Relaxed structures from a DFT study of these cases:
- a 2-atom Pt cluster on bare β-Mo2N(001)
- a single Pt adatom on bare β-Mo2N(001)
- a 3-atom Pt cluster on bare β-Mo2N(001)
- a 4-atom Pt cluster on bare β-Mo2N(001)
- a 5-atom Pt cluster on bare β-Mo2N(001)
- a 6-atom Pt cluster on bare β-Mo2N(001)

They can include metastable forms and reference structures, such as a clean host or a free molecule. Learned potentials proposed many of the starting structures, and made any amorphous part.

A slab (Mo64N32Pt), relaxed in PBEsol with the first 48 atoms held:
97
Lattice="12.0144 0 0 0 12.0144 0 0 0 24.9" pbc="T T F"
Mo 3.004 0 2
Mo 9.011 0 2
Mo 0 3.004 2
Mo 6.007 3.004 2
Mo 3.004 6.007 2
Mo 9.011 6.007 2
Mo 0 9.011 2
Mo 6.007 9.011 2
N 4.505 1.502 2.11
N 10.513 1.502 2.11
N 1.502 4.505 2.11
N 7.509 4.505 2.11
N 4.505 7.509 2.11
N 10.513 7.509 2.11
N 1.502 10.513 2.11
N 7.509 10.513 2.11
Mo 0 0 2.221
Mo 6.007 0 2.221
Mo 3.004 3.004 2.221
Mo 9.011 3.004 2.221
Mo 0 6.007 2.221
Mo 6.007 6.007 2.221
Mo 3.004 9.011 2.221
Mo 9.011 9.011 2.221
Mo 1.502 1.502 3.975
Mo 7.509 1.502 3.975
Mo 4.505 4.505 3.975
Mo 10.513 4.505 3.975
Mo 1.502 7.509 3.975
Mo 7.509 7.509 3.975
Mo 4.505 10.513 3.975
Mo 10.513 10.513 3.975
N 3.004 0 4.085
N 9.011 0 4.085
N 0 3.004 4.085
N 6.007 3.004 4.085
N 3.004 6.007 4.085
N 9.011 6.007 4.085
N 0 9.011 4.085
N 6.007 9.011 4.085
Mo 4.505 1.502 4.196
Mo 10.513 1.502 4.196
Mo 1.502 4.505 4.196
Mo 7.509 4.505 4.196
Mo 4.505 7.509 4.196
Mo 10.513 7.509 4.196
Mo 1.502 10.513 4.196
Mo 7.509 10.513 4.196
N 1.504 1.504 6.059
N 7.505 1.506 6.069
N 4.499 4.512 6.061
N 10.514 4.508 6.059
N 1.508 7.503 6.061
N 7.508 7.507 6.058
N 4.503 10.511 6.058
N 10.516 10.509 6.07
Mo 6.008 0.002 6.157
Mo 9.011 0.001 6.236
Mo 3 3.007 6.161
Mo 9.009 3.003 6.157
Mo 0.003 6.004 6.161
Mo 6.004 6.011 6.161
Mo 3.007 9.008 6.161
Mo 9.013 9.012 6.157
Mo -0.001 12.013 6.157
Mo 3.003 0 6.277
Mo 0.021 3.025 6.259
Mo 6 3.011 6.263
Mo 3.003 6.007 6.274
Mo 9.011 6.007 6.276
Mo 0.007 9.004 6.263
Mo 5.986 8.99 6.258
Mo 4.512 1.507 7.942
Mo 1.497 4.5 7.946
Mo 7.504 4.499 7.942
Mo 4.51 7.514 7.945
Mo 10.518 7.516 7.942
Mo 1.495 10.508 7.942
Mo 1.497 1.518 8.031
Mo 10.472 1.461 7.991
Mo 4.513 4.498 8.034
Mo 10.528 4.501 8.031
Mo 1.494 7.517 8.033
Mo 7.494 7.514 8.031
Mo 4.511 10.497 8.031
Mo 7.551 10.554 7.991
Mo 7.55 1.462 8.066
Mo 10.473 10.554 8.066
N 5.968 0.005 8.285
N 3.001 3.01 8.322
N 9.006 3.043 8.285
N 0.007 6.005 8.322
N 6.001 6.01 8.322
N 3.006 9.004 8.322
N 9.016 8.972 8.285
N 0.039 12.01 8.285
Pt 9.011 0 9.756

A slab (Mo64N32Pt, net moment 0.1 μB), relaxed in r2SCAN+rVV10 with the first 48 atoms held:
97
Lattice="12.0144 0 0 0 12.0144 0 0 0 24.9" pbc="T T F"
Mo 3.004 0 2
Mo 9.011 0 2
Mo 0 3.004 2
Mo 6.007 3.004 2
Mo 3.004 6.007 2
Mo 9.011 6.007 2
Mo 0 9.011 2
Mo 6.007 9.011 2
N 4.505 1.502 2.11
N 10.513 1.502 2.11
N 1.502 4.505 2.11
N 7.509 4.505 2.11
N 4.505 7.509 2.11
N 10.513 7.509 2.11
N 1.502 10.513 2.11
N 7.509 10.513 2.11
Mo 0 0 2.221
Mo 6.007 0 2.221
Mo 3.004 3.004 2.221
Mo 9.011 3.004 2.221
Mo 0 6.007 2.221
Mo 6.007 6.007 2.221
Mo 3.004 9.011 2.221
Mo 9.011 9.011 2.221
Mo 1.502 1.502 3.975
Mo 7.509 1.502 3.975
Mo 4.505 4.505 3.975
Mo 10.513 4.505 3.975
Mo 1.502 7.509 3.975
Mo 7.509 7.509 3.975
Mo 4.505 10.513 3.975
Mo 10.513 10.513 3.975
N 3.004 0 4.085
N 9.011 0 4.085
N 0 3.004 4.085
N 6.007 3.004 4.085
N 3.004 6.007 4.085
N 9.011 6.007 4.085
N 0 9.011 4.085
N 6.007 9.011 4.085
Mo 4.505 1.502 4.196
Mo 10.513 1.502 4.196
Mo 1.502 4.505 4.196
Mo 7.509 4.505 4.196
Mo 4.505 7.509 4.196
Mo 10.513 7.509 4.196
Mo 1.502 10.513 4.196
Mo 7.509 10.513 4.196
N 1.502 1.502 6.073
N 7.504 1.504 6.085
N 4.497 4.511 6.075
N 10.513 4.506 6.073
N 1.507 7.501 6.075
N 7.506 7.506 6.072
N 4.502 10.51 6.073
N 10.515 10.508 6.085
Mo 6.009 0.001 6.175
Mo 2.999 3.006 6.18
Mo 9.009 3.001 6.174
Mo 0.003 6.002 6.18
Mo 6.004 6.011 6.18
Mo 3.007 9.008 6.179
Mo 9.012 9.012 6.174
Mo 12.011 12.013 6.174
Mo 3.002 -0.001 6.309
Mo 9.011 0 6.266
Mo 0.021 3.024 6.29
Mo 5.999 3.01 6.291
Mo 3.002 6.006 6.305
Mo 9.01 6.006 6.309
Mo 0.007 9.003 6.291
Mo 5.984 8.988 6.29
Mo 4.514 1.506 7.962
Mo 10.472 1.461 8.015
Mo 1.496 4.5 7.966
Mo 7.503 4.495 7.962
Mo 4.509 7.513 7.966
Mo 10.517 7.518 7.961
Mo 1.491 10.506 7.962
Mo 7.549 10.552 8.012
Mo 1.496 1.519 8.061
Mo 7.553 1.457 8.095
Mo 4.514 4.496 8.063
Mo 10.53 4.5 8.061
Mo 1.492 7.517 8.063
Mo 7.49 7.514 8.061
Mo 4.51 10.493 8.061
Mo 10.468 10.557 8.095
N 5.967 0.002 8.323
N 9.007 3.043 8.322
N 9.013 8.97 8.323
N 0.04 12.011 8.323
N 3.001 3.01 8.367
N 0.006 6.005 8.367
N 6 6.008 8.367
N 3.005 9.003 8.367
Pt 9.01 -0.001 9.815

A slab (Mo64N32Pt), relaxed in RPBE with the first 48 atoms held:
97
Lattice="12.0144 0 0 0 12.0144 0 0 0 24.9" pbc="T T F"
Mo 3.004 0 2
Mo 9.011 0 2
Mo 0 3.004 2
Mo 6.007 3.004 2
Mo 3.004 6.007 2
Mo 9.011 6.007 2
Mo 0 9.011 2
Mo 6.007 9.011 2
N 4.505 1.502 2.11
N 10.513 1.502 2.11
N 1.502 4.505 2.11
N 7.509 4.505 2.11
N 4.505 7.509 2.11
N 10.513 7.509 2.11
N 1.502 10.513 2.11
N 7.509 10.513 2.11
Mo 0 0 2.221
Mo 6.007 0 2.221
Mo 3.004 3.004 2.221
Mo 9.011 3.004 2.221
Mo 0 6.007 2.221
Mo 6.007 6.007 2.221
Mo 3.004 9.011 2.221
Mo 9.011 9.011 2.221
Mo 1.502 1.502 3.975
Mo 7.509 1.502 3.975
Mo 4.505 4.505 3.975
Mo 10.513 4.505 3.975
Mo 1.502 7.509 3.975
Mo 7.509 7.509 3.975
Mo 4.505 10.513 3.975
Mo 10.513 10.513 3.975
N 3.004 0 4.085
N 9.011 0 4.085
N 0 3.004 4.085
N 6.007 3.004 4.085
N 3.004 6.007 4.085
N 9.011 6.007 4.085
N 0 9.011 4.085
N 6.007 9.011 4.085
Mo 4.505 1.502 4.196
Mo 10.513 1.502 4.196
Mo 1.502 4.505 4.196
Mo 7.509 4.505 4.196
Mo 4.505 7.509 4.196
Mo 10.513 7.509 4.196
Mo 1.502 10.513 4.196
Mo 7.509 10.513 4.196
N 1.502 1.502 6.126
N 7.507 1.504 6.138
N 4.5 4.511 6.129
N 10.512 4.506 6.126
N 1.507 7.504 6.129
N 7.509 7.508 6.126
N 4.505 10.513 6.126
N 10.515 10.51 6.138
Mo 6.014 0.001 6.256
Mo 9.011 0 6.32
Mo 12.008 -0.001 6.256
Mo 0.022 3.026 6.342
Mo 3 3.006 6.25
Mo 6.002 3.009 6.348
Mo 9.01 2.997 6.256
Mo 0.002 6.003 6.25
Mo 6.005 6.011 6.25
Mo 0.006 9.005 6.349
Mo 3.007 9.009 6.25
Mo 5.985 8.989 6.342
Mo 9.011 9.017 6.256
Mo 3.004 0 6.362
Mo 3.004 6.007 6.358
Mo 9.011 6.007 6.362
Mo 1.503 1.523 8.137
Mo 4.51 1.507 8.062
Mo 10.464 1.454 8.118
Mo 1.496 4.5 8.063
Mo 4.513 4.498 8.14
Mo 7.504 4.501 8.061
Mo 10.534 4.507 8.137
Mo 1.494 7.517 8.14
Mo 4.511 7.515 8.063
Mo 7.488 7.508 8.137
Mo 10.518 7.513 8.062
Mo 1.498 10.508 8.062
Mo 4.504 10.492 8.137
Mo 7.557 10.561 8.118
Mo 7.559 1.452 8.18
Mo 10.463 10.563 8.18
N 5.96 0.003 8.436
N 9.008 3.051 8.435
N 9.014 8.964 8.436
N 0.047 12.012 8.436
N 3.002 3.014 8.481
N 0.01 6.006 8.481
N 5.997 6.009 8.481
N 3.005 9.001 8.481
Pt 9.011 0 9.975

A slab (Mo64N32Pt2), relaxed in PBEsol with the first 48 atoms held:
98
Lattice="12.0144 0 0 0 12.0144 0 0 0 24.9" pbc="T T F"
Mo 3.004 0 2
Mo 9.011 0 2
Mo 0 3.004 2
Mo 6.007 3.004 2
Mo 3.004 6.007 2
Mo 9.011 6.007 2
Mo 0 9.011 2
Mo 6.007 9.011 2
N 4.505 1.502 2.11
N 10.513 1.502 2.11
N 1.502 4.505 2.11
N 7.509 4.505 2.11
N 4.505 7.509 2.11
N 10.513 7.509 2.11
N 1.502 10.513 2.11
N 7.509 10.513 2.11
Mo 0 0 2.221
Mo 6.007 0 2.221
Mo 3.004 3.004 2.221
Mo 9.011 3.004 2.221
Mo 0 6.007 2.221
Mo 6.007 6.007 2.221
Mo 3.004 9.011 2.221
Mo 9.011 9.011 2.221
Mo 1.502 1.502 3.975
Mo 7.509 1.502 3.975
Mo 4.505 4.505 3.975
Mo 10.513 4.505 3.975
Mo 1.502 7.509 3.975
Mo 7.509 7.509 3.975
Mo 4.505 10.513 3.975
Mo 10.513 10.513 3.975
N 3.004 0 4.085
N 9.011 0 4.085
N 0 3.004 4.085
N 6.007 3.004 4.085
N 3.004 6.007 4.085
N 9.011 6.007 4.085
N 0 9.011 4.085
N 6.007 9.011 4.085
Mo 4.505 1.502 4.196
Mo 10.513 1.502 4.196
Mo 1.502 4.505 4.196
Mo 7.509 4.505 4.196
Mo 4.505 7.509 4.196
Mo 10.513 7.509 4.196
Mo 1.502 10.513 4.196
Mo 7.509 10.513 4.196
N 1.509 1.494 6.058
N 7.506 1.502 6.056
N 4.505 4.504 6.056
N 10.514 4.504 6.061
N 1.502 7.512 6.056
N 7.507 7.511 6.061
N 4.497 10.521 6.058
N 10.515 10.513 6.056
Mo 6.001 0.008 6.159
Mo 3.01 2.998 6.159
Mo 9.009 3.011 6.153
Mo 6.014 6.007 6.153
Mo 9.011 6.008 6.238
Mo 12.007 6.009 6.153
Mo 2.996 9.017 6.159
Mo 9.011 9.005 6.153
Mo 0.005 12.008 6.159
Mo 3.003 0.001 6.275
Mo 9.011 0.001 6.274
Mo 0.013 2.992 6.26
Mo 5.976 2.973 6.252
Mo 3.003 6.008 6.274
Mo 0.032 9.043 6.252
Mo 5.995 9.024 6.26
Mo 4.51 1.507 7.947
Mo 10.518 1.512 7.94
Mo 1.492 4.501 7.94
Mo 4.515 7.515 7.94
Mo 1.497 10.509 7.947
Mo 7.504 10.504 7.94
Mo 1.49 1.515 8.028
Mo 7.498 1.501 8.029
Mo 4.504 4.494 8.029
Mo 7.551 4.548 8.001
Mo 1.503 7.522 8.029
Mo 10.471 7.468 8.001
Mo 4.518 10.501 8.028
Mo 10.525 10.515 8.029
Mo 10.478 4.54 8.063
Mo 7.543 7.475 8.063
N 0.007 0 8.321
N 6 0.002 8.321
N 3.004 2.998 8.321
N 9.016 2.961 8.281
N 0.043 6.002 8.28
N 5.963 6.014 8.28
N 3.002 9.019 8.321
N 9.005 9.056 8.28
Pt 9.011 6.01 9.697
Pt 9.005 6.024 12.025

A slab (Mo64N32Pt2), relaxed in PBEsol with the first 48 atoms held:
98
Lattice="12.0144 0 0 0 12.0144 0 0 0 24.9" pbc="T T F"
Mo 3.004 0 2
Mo 9.011 0 2
Mo 0 3.004 2
Mo 6.007 3.004 2
Mo 3.004 6.007 2
Mo 9.011 6.007 2
Mo 0 9.011 2
Mo 6.007 9.011 2
N 4.505 1.502 2.11
N 10.513 1.502 2.11
N 1.502 4.505 2.11
N 7.509 4.505 2.11
N 4.505 7.509 2.11
N 10.513 7.509 2.11
N 1.502 10.513 2.11
N 7.509 10.513 2.11
Mo 0 0 2.221
Mo 6.007 0 2.221
Mo 3.004 3.004 2.221
Mo 9.011 3.004 2.221
Mo 0 6.007 2.221
Mo 6.007 6.007 2.221
Mo 3.004 9.011 2.221
Mo 9.011 9.011 2.221
Mo 1.502 1.502 3.975
Mo 7.509 1.502 3.975
Mo 4.505 4.505 3.975
Mo 10.513 4.505 3.975
Mo 1.502 7.509 3.975
Mo 7.509 7.509 3.975
Mo 4.505 10.513 3.975
Mo 10.513 10.513 3.975
N 3.004 0 4.085
N 9.011 0 4.085
N 0 3.004 4.085
N 6.007 3.004 4.085
N 3.004 6.007 4.085
N 9.011 6.007 4.085
N 0 9.011 4.085
N 6.007 9.011 4.085
Mo 4.505 1.502 4.196
Mo 10.513 1.502 4.196
Mo 1.502 4.505 4.196
Mo 7.509 4.505 4.196
Mo 4.505 7.509 4.196
Mo 10.513 7.509 4.196
Mo 1.502 10.513 4.196
Mo 7.509 10.513 4.196
N 4.498 4.503 6.044
N 10.506 10.524 6.043
Mo 6.027 0.008 6.13
Mo 11.992 0.039 6.114
N 1.502 1.498 6.052
N 7.508 1.508 6.057
Mo 9.023 3 6.144
N 10.525 4.496 6.053
Mo 0.011 6.007 6.145
Mo 6.062 5.952 6.105
N 1.498 7.513 6.094
N 7.508 7.503 6.066
N 4.486 10.503 6.1
Mo 9.031 0.028 6.244
Mo 3.005 2.996 6.155
Mo 2.995 8.993 6.226
Mo 5.984 9.013 6.24
Mo 9.007 8.997 6.153
Mo 11.972 9.009 6.243
Mo 0.003 3.003 6.267
Mo 6.017 3.012 6.257
Mo 2.958 5.994 6.28
Mo 9.023 5.996 6.251
Mo 3.008 12.005 6.269
Mo 4.5 1.511 7.919
Mo 10.504 1.499 7.938
Mo 1.521 4.495 7.935
Mo 7.533 4.497 7.931
Mo 10.466 7.495 7.924
Mo 1.526 1.5 8.022
Mo 7.569 1.543 8.026
Mo 4.495 4.526 8.009
Mo 10.49 4.497 8.022
Mo 4.651 7.416 7.973
Mo 1.321 10.46 8.049
Mo 7.492 10.479 7.971
Mo 10.465 10.541 8.009
Mo 1.281 7.488 8.123
Mo 7.496 7.582 8.055
Mo 4.706 10.708 8.095
N 6.112 0.143 8.313
N 11.983 0.057 8.282
N 3.018 3.009 8.321
N 9.04 3.016 8.333
N 6.082 5.923 8.267
N 11.968 5.925 8.321
N 9.054 9.015 8.298
N 1.28 9.035 9.339
Pt 3.271 8.998 9.389
Pt 5.873 8.995 9.702

A slab (Mo64N32Pt2), relaxed in PBEsol with the first 48 atoms held:
98
Lattice="12.0144 0 0 0 12.0144 0 0 0 24.9" pbc="T T F"
Mo 3.004 0 2
Mo 9.011 0 2
Mo 0 3.004 2
Mo 6.007 3.004 2
Mo 3.004 6.007 2
Mo 9.011 6.007 2
Mo 0 9.011 2
Mo 6.007 9.011 2
N 4.505 1.502 2.11
N 10.513 1.502 2.11
N 1.502 4.505 2.11
N 7.509 4.505 2.11
N 4.505 7.509 2.11
N 10.513 7.509 2.11
N 1.502 10.513 2.11
N 7.509 10.513 2.11
Mo 0 0 2.221
Mo 6.007 0 2.221
Mo 3.004 3.004 2.221
Mo 9.011 3.004 2.221
Mo 0 6.007 2.221
Mo 6.007 6.007 2.221
Mo 3.004 9.011 2.221
Mo 9.011 9.011 2.221
Mo 1.502 1.502 3.975
Mo 7.509 1.502 3.975
Mo 4.505 4.505 3.975
Mo 10.513 4.505 3.975
Mo 1.502 7.509 3.975
Mo 7.509 7.509 3.975
Mo 4.505 10.513 3.975
Mo 10.513 10.513 3.975
N 3.004 0 4.085
N 9.011 0 4.085
N 0 3.004 4.085
N 6.007 3.004 4.085
N 3.004 6.007 4.085
N 9.011 6.007 4.085
N 0 9.011 4.085
N 6.007 9.011 4.085
Mo 4.505 1.502 4.196
Mo 10.513 1.502 4.196
Mo 1.502 4.505 4.196
Mo 7.509 4.505 4.196
Mo 4.505 7.509 4.196
Mo 10.513 7.509 4.196
Mo 1.502 10.513 4.196
Mo 7.509 10.513 4.196
N 4.51 4.508 6.048
N 1.497 7.506 6.048
N 1.5 1.509 6.06
N 7.513 1.504 6.062
Mo 3.005 3.016 6.12
N 10.512 4.515 6.064
N 7.51 7.499 6.063
Mo 3.002 8.998 6.121
N 4.507 10.505 6.06
N 10.508 10.51 6.062
Mo 12.01 0.015 6.155
Mo 9.017 3.009 6.158
Mo 6.011 6 6.166
Mo 12.011 6.015 6.166
Mo 9.005 9.005 6.158
Mo 6.011 12.001 6.155
Mo 3.005 0.001 6.27
Mo 9.012 0 6.273
Mo 6.025 3.024 6.257
Mo 12.012 3.004 6.271
Mo 3.004 6.007 6.268
Mo 9.011 6.007 6.275
Mo 6.01 9.009 6.271
Mo 11.997 8.989 6.257
Mo 10.513 1.505 7.941
Mo 1.495 4.523 7.939
Mo 7.509 4.498 7.939
Mo 4.511 7.49 7.94
Mo 10.512 7.516 7.939
Mo 7.508 10.508 7.94
Mo 4.473 1.489 7.972
Mo 7.493 1.517 8.03
Mo 4.53 4.544 8.026
Mo 10.512 4.484 8.036
Mo 1.477 7.47 8.027
Mo 7.51 7.53 8.036
Mo 1.532 10.525 7.97
Mo 10.531 10.497 8.03
Mo 1.466 1.439 8.076
Mo 4.546 10.575 8.075
N 2.987 3.089 8.213
N 3.021 8.925 8.215
N 6.053 0.01 8.308
N 9.003 2.999 8.325
N 6.042 6.01 8.331
N 11.98 6.004 8.331
N 9.019 9.016 8.325
N 11.97 12.005 8.308
Pt 3.055 1.226 10.078
Pt 2.952 10.779 10.072

A slab (Mo64N32Pt2), relaxed in PBEsol with the first 48 atoms held:
98
Lattice="12.0144 0 0 0 12.0144 0 0 0 24.9" pbc="T T F"
Mo 3.004 0 2
Mo 9.011 0 2
Mo 0 3.004 2
Mo 6.007 3.004 2
Mo 3.004 6.007 2
Mo 9.011 6.007 2
Mo 0 9.011 2
Mo 6.007 9.011 2
N 4.505 1.502 2.11
N 10.513 1.502 2.11
N 1.502 4.505 2.11
N 7.509 4.505 2.11
N 4.505 7.509 2.11
N 10.513 7.509 2.11
N 1.502 10.513 2.11
N 7.509 10.513 2.11
Mo 0 0 2.221
Mo 6.007 0 2.221
Mo 3.004 3.004 2.221
Mo 9.011 3.004 2.221
Mo 0 6.007 2.221
Mo 6.007 6.007 2.221
Mo 3.004 9.011 2.221
Mo 9.011 9.011 2.221
Mo 1.502 1.502 3.975
Mo 7.509 1.502 3.975
Mo 4.505 4.505 3.975
Mo 10.513 4.505 3.975
Mo 1.502 7.509 3.975
Mo 7.509 7.509 3.975
Mo 4.505 10.513 3.975
Mo 10.513 10.513 3.975
N 3.004 0 4.085
N 9.011 0 4.085
N 0 3.004 4.085
N 6.007 3.004 4.085
N 3.004 6.007 4.085
N 9.011 6.007 4.085
N 0 9.011 4.085
N 6.007 9.011 4.085
Mo 4.505 1.502 4.196
Mo 10.513 1.502 4.196
Mo 1.502 4.505 4.196
Mo 7.509 4.505 4.196
Mo 4.505 7.509 4.196
Mo 10.513 7.509 4.196
Mo 1.502 10.513 4.196
Mo 7.509 10.513 4.196
Mo 9.011 3.003 5.833
N 1.509 1.497 6.061
N 7.504 1.51 6.073
N 4.499 4.511 6.061
N 10.518 4.497 6.073
N 1.5 7.512 6.064
N 7.509 7.507 6.069
N 4.507 10.509 6.064
N 10.513 10.514 6.07
Mo 6.014 0.002 6.179
Mo 3.004 3.003 6.168
Mo 5.991 6.026 6.156
Mo 12.007 6.005 6.179
Mo 3.004 9.011 6.153
Mo 9.011 9.011 6.18
Mo 0.016 11.996 6.156
Mo 3.004 0.002 6.278
Mo 0.02 3.029 6.261
Mo 5.987 2.978 6.261
Mo 3.003 6.005 6.278
Mo 9.027 6.016 6.269
Mo 6.009 9.002 6.282
Mo 12.012 9.019 6.282
Mo 8.995 12.006 6.269
N 9.011 3.004 7.787
Mo 4.511 1.511 7.943
Mo 10.448 1.523 7.926
Mo 1.497 4.497 7.943
Mo 7.573 4.485 7.926
Mo 4.501 7.516 7.947
Mo 1.507 10.506 7.947
Mo 1.477 1.51 8.029
Mo 4.53 4.497 8.029
Mo 1.501 7.514 8.036
Mo 7.517 7.462 8.049
Mo 10.5 7.512 7.96
Mo 4.505 10.507 8.036
Mo 7.522 10.51 7.96
Mo 10.504 10.56 8.049
Mo 7.503 1.422 8.11
Mo 10.518 4.585 8.11
N 3.003 3.003 8.327
N 0.029 6.029 8.347
N 5.984 6.017 8.307
N 3.003 9.011 8.329
N 9.011 9.011 8.311
N 0.023 12.005 8.307
N 5.978 11.992 8.347
Pt 9.032 1.68 10.107
Pt 8.99 4.326 10.107

A slab (Mo64N32Pt2), relaxed in r2SCAN+rVV10 with the first 48 atoms held:
98
Lattice="12.0144 0 0 0 12.0144 0 0 0 24.9" pbc="T T F"
Mo 3.004 0 2
Mo 9.011 0 2
Mo 0 3.004 2
Mo 6.007 3.004 2
Mo 3.004 6.007 2
Mo 9.011 6.007 2
Mo 0 9.011 2
Mo 6.007 9.011 2
N 4.505 1.502 2.11
N 10.513 1.502 2.11
N 1.502 4.505 2.11
N 7.509 4.505 2.11
N 4.505 7.509 2.11
N 10.513 7.509 2.11
N 1.502 10.513 2.11
N 7.509 10.513 2.11
Mo 0 0 2.221
Mo 6.007 0 2.221
Mo 3.004 3.004 2.221
Mo 9.011 3.004 2.221
Mo 0 6.007 2.221
Mo 6.007 6.007 2.221
Mo 3.004 9.011 2.221
Mo 9.011 9.011 2.221
Mo 1.502 1.502 3.975
Mo 7.509 1.502 3.975
Mo 4.505 4.505 3.975
Mo 10.513 4.505 3.975
Mo 1.502 7.509 3.975
Mo 7.509 7.509 3.975
Mo 4.505 10.513 3.975
Mo 10.513 10.513 3.975
N 3.004 0 4.085
N 9.011 0 4.085
N 0 3.004 4.085
N 6.007 3.004 4.085
N 3.004 6.007 4.085
N 9.011 6.007 4.085
N 0 9.011 4.085
N 6.007 9.011 4.085
Mo 4.505 1.502 4.196
Mo 10.513 1.502 4.196
Mo 1.502 4.505 4.196
Mo 7.509 4.505 4.196
Mo 4.505 7.509 4.196
Mo 10.513 7.509 4.196
Mo 1.502 10.513 4.196
Mo 7.509 10.513 4.196
N 1.501 1.509 6.074
N 7.511 1.502 6.081
Mo 3.006 3.014 6.131
N 4.506 4.502 6.06
N 10.513 4.517 6.081
N 1.497 7.508 6.06
N 7.505 7.493 6.081
Mo 2.999 8.999 6.132
N 4.502 10.501 6.075
N 10.506 10.508 6.081
Mo 12.012 0.016 6.176
Mo 9.018 3.01 6.18
Mo -0.001 6.02 6.186
Mo 6.008 5.994 6.184
Mo 9.003 9.005 6.181
Mo 6.008 11.998 6.176
Mo 3.003 -0.001 6.305
Mo 6.022 3.021 6.291
Mo 12.01 3.003 6.3
Mo 3.002 6.005 6.298
Mo 9.009 6.005 6.309
Mo 6.009 9.008 6.3
Mo 11.996 8.99 6.291
Mo 9.01 12.013 6.308
Mo 4.466 1.486 7.988
Mo 10.513 1.504 7.963
Mo 1.497 4.521 7.961
Mo 7.507 4.499 7.962
Mo 4.507 7.49 7.96
Mo 10.512 7.513 7.962
Mo 1.537 10.526 7.986
Mo 7.506 10.508 7.963
Mo 1.454 1.429 8.104
Mo 7.489 1.524 8.063
Mo 10.509 4.47 8.068
Mo 4.533 4.555 8.055
Mo 1.473 7.457 8.056
Mo 7.511 7.542 8.068
Mo 10.532 10.49 8.063
Mo 4.556 10.584 8.103
N 2.989 3.085 8.238
N 3.018 8.928 8.238
N 6.056 0.018 8.356
N 8.999 2.994 8.374
N 6.05 6.018 8.375
N 11.97 5.995 8.375
N 9.021 9.019 8.375
N 11.965 11.996 8.355
Pt 3.033 1.226 10.125
Pt 2.973 10.778 10.121

A slab (Mo64N32Pt2), relaxed in RPBE with the first 48 atoms held:
98
Lattice="12.0144 0 0 0 12.0144 0 0 0 24.9" pbc="T T F"
Mo 3.004 0 2
Mo 9.011 0 2
Mo 0 3.004 2
Mo 6.007 3.004 2
Mo 3.004 6.007 2
Mo 9.011 6.007 2
Mo 0 9.011 2
Mo 6.007 9.011 2
N 4.505 1.502 2.11
N 10.513 1.502 2.11
N 1.502 4.505 2.11
N 7.509 4.505 2.11
N 4.505 7.509 2.11
N 10.513 7.509 2.11
N 1.502 10.513 2.11
N 7.509 10.513 2.11
Mo 0 0 2.221
Mo 6.007 0 2.221
Mo 3.004 3.004 2.221
Mo 9.011 3.004 2.221
Mo 0 6.007 2.221
Mo 6.007 6.007 2.221
Mo 3.004 9.011 2.221
Mo 9.011 9.011 2.221
Mo 1.502 1.502 3.975
Mo 7.509 1.502 3.975
Mo 4.505 4.505 3.975
Mo 10.513 4.505 3.975
Mo 1.502 7.509 3.975
Mo 7.509 7.509 3.975
Mo 4.505 10.513 3.975
Mo 10.513 10.513 3.975
N 3.004 0 4.085
N 9.011 0 4.085
N 0 3.004 4.085
N 6.007 3.004 4.085
N 3.004 6.007 4.085
N 9.011 6.007 4.085
N 0 9.011 4.085
N 6.007 9.011 4.085
Mo 4.505 1.502 4.196
Mo 10.513 1.502 4.196
Mo 1.502 4.505 4.196
Mo 7.509 4.505 4.196
Mo 4.505 7.509 4.196
Mo 10.513 7.509 4.196
Mo 1.502 10.513 4.196
Mo 7.509 10.513 4.196
N 1.504 1.506 6.125
N 7.51 1.501 6.134
N 4.509 4.506 6.11
N 10.513 4.513 6.133
N 1.498 7.508 6.11
N 7.508 7.501 6.133
N 4.503 10.508 6.125
N 10.511 10.514 6.134
Mo 3.005 3.007 6.217
Mo 3.001 9.007 6.218
Mo 0.007 0.014 6.257
Mo 6.021 3.017 6.344
Mo 9.018 3.005 6.251
Mo -0.001 6.015 6.252
Mo 3.003 6.007 6.35
Mo 6.008 5.999 6.252
Mo 9.004 9.009 6.251
Mo 12.001 8.998 6.344
Mo 6.001 12.001 6.257
Mo 3.004 0 6.372
Mo 9.011 0 6.362
Mo 12.013 3.004 6.359
Mo 9.011 6.007 6.36
Mo 6.009 9.011 6.359
Mo 4.465 1.492 8.111
Mo 7.496 1.521 8.14
Mo 10.514 1.505 8.063
Mo 1.492 4.528 8.056
Mo 4.534 4.547 8.127
Mo 7.507 4.498 8.056
Mo 10.508 4.482 8.145
Mo 1.473 7.468 8.127
Mo 4.515 7.486 8.056
Mo 7.514 7.533 8.145
Mo 10.515 7.516 8.056
Mo 1.541 10.523 8.11
Mo 7.508 10.509 8.063
Mo 10.527 10.494 8.14
Mo 1.479 1.449 8.194
Mo 4.53 10.566 8.194
N 2.99 3.096 8.353
N 3.018 8.918 8.354
N 6.051 0.011 8.461
N 9.002 2.999 8.485
N 6.047 6.01 8.486
N 11.975 6.004 8.486
N 9.02 9.016 8.485
N 11.972 12.004 8.461
Pt 3.029 1.249 10.301
Pt 2.979 10.763 10.299
